Relaxed crystal structures

Na2Ti2O5 (C2/m), relaxed in r2SCAN:
{"group": "C2/m", "cell": {"a": 11.724, "b": 3.654, "c": 5.735, "beta": 99.07}, "sites": [["Na", "4i", 0.4005, 0, 0.6487], ["Ti", "4i", 0.1459, 0, 0.898], ["O", "2a", 0, 0, 0], ["O", "4i", 0.1261, 0, 0.5968], ["O", "4i", 0.3215, 0, 0.9922]]}

NaBiTi2O6 (R32), relaxed in HSE06:
{"group": "R32", "cell": {"a": 5.429, "c": 13.227}, "sites": [["Na", "3a", 0, 0, 0], ["Bi", "3b", 0, 0, 0.5], ["Ti", "6c", 0, 0, 0.2514], ["O", "9d", 0.4391, 0, 0], ["O", "9e", 0.5721, 0, 0.5]]}

NaTiO(AsO4) (Pna21), relaxed in r2SCAN:
{"group": "Pna2_1", "cell": {"a": 12.879, "b": 6.389, "c": 10.729}, "sites": [["Na", "4a", 0.3352, 0.8089, 0.67], ["Na", "4a", 0.093, 0.7309, 0.8489], ["Ti", "4a", 0.3733, 0.5379, -0.0619], ["Ti", "4a", 0.2222, 0.2954, 0.7095], ["As", "4a", 0.4768, 0.33, 0.6717], ["As", "4a", 0.1864, 0.5419, 0.4388], ["O", "4a", 0.47, 0.5412, 0.7639], ["O", "4a", 0.4885, 0.4049, 0.521], ["O", "4a", 0.3674, 0.1852, 0.6798], ["O", "4a", 0.5737, 0.1617, 0.7142], ["O", "4a", 0.2423, 0.9919, 0.3243], ["O", "4a", 0.1957, 0.0788, 0.5756], ["O", "4a", 0.1176, 0.3371, 0.3867], ["O", "4a", 0.1015, 0.7398, 0.4496], ["O", "4a", 0.2852, 0.5668, 0.3352], ["O", "4a", 0.2431, 0.5146, 0.5796]]}

NaTi2SbO6 (R3), relaxed in r2SCAN:
{"group": "R3", "cell": {"a": 5.468, "c": 13.735}, "sites": [["Sb", "3a", 0, 0, 0.31], ["Na", "3a", 0, 0, 0.7854], ["Ti", "3a", 0, 0, 0.0155], ["Ti", "3a", 0, 0, 0.5297], ["O", "9b", 0.1201, 0.3526, 0.0806], ["O", "9b", 0.6639, 0.8833, 0.5913]]}

NaBiTi2O6 (Pmm2), relaxed in r2SCAN:
{"group": "Pmm2", "cell": {"a": 3.8, "b": 7.694, "c": 4.254}, "sites": [["Bi", "1a", 0, 0, 0], ["Na", "1b", 0, 0.5, 0.9726], ["Ti", "2h", 0.5, 0.2617, 0.421], ["O", "2h", 0.5, 0.2478, 0.8307], ["O", "1c", 0.5, 0, 0.2947], ["O", "1d", 0.5, 0.5, 0.3481], ["O", "2g", 0, 0.2315, 0.3221]]}

NaBiTi2O6 (Amm2), relaxed in r2SCAN:
{"group": "Amm2", "cell": {"a": 7.787, "b": 7.593, "c": 8.074}, "sites": [["Na", "2a", 0, 0, 0], ["Na", "2a", 0, 0, 0.4739], ["Bi", "2b", 0.5, 0, 0.0311], ["Bi", "2b", 0.5, 0, 0.5148], ["Ti", "8f", 0.236, 0.2446, 0.7348], ["O", "4c", 0.241, 0, 0.6607], ["O", "4c", 0.291, 0, 0.2287], ["O", "4d", 0, 0.2214, 0.215], ["O", "4e", 0.5, 0.2283, 0.6846], ["O", "8f", 0.2518, 0.2127, 0.9516]]}
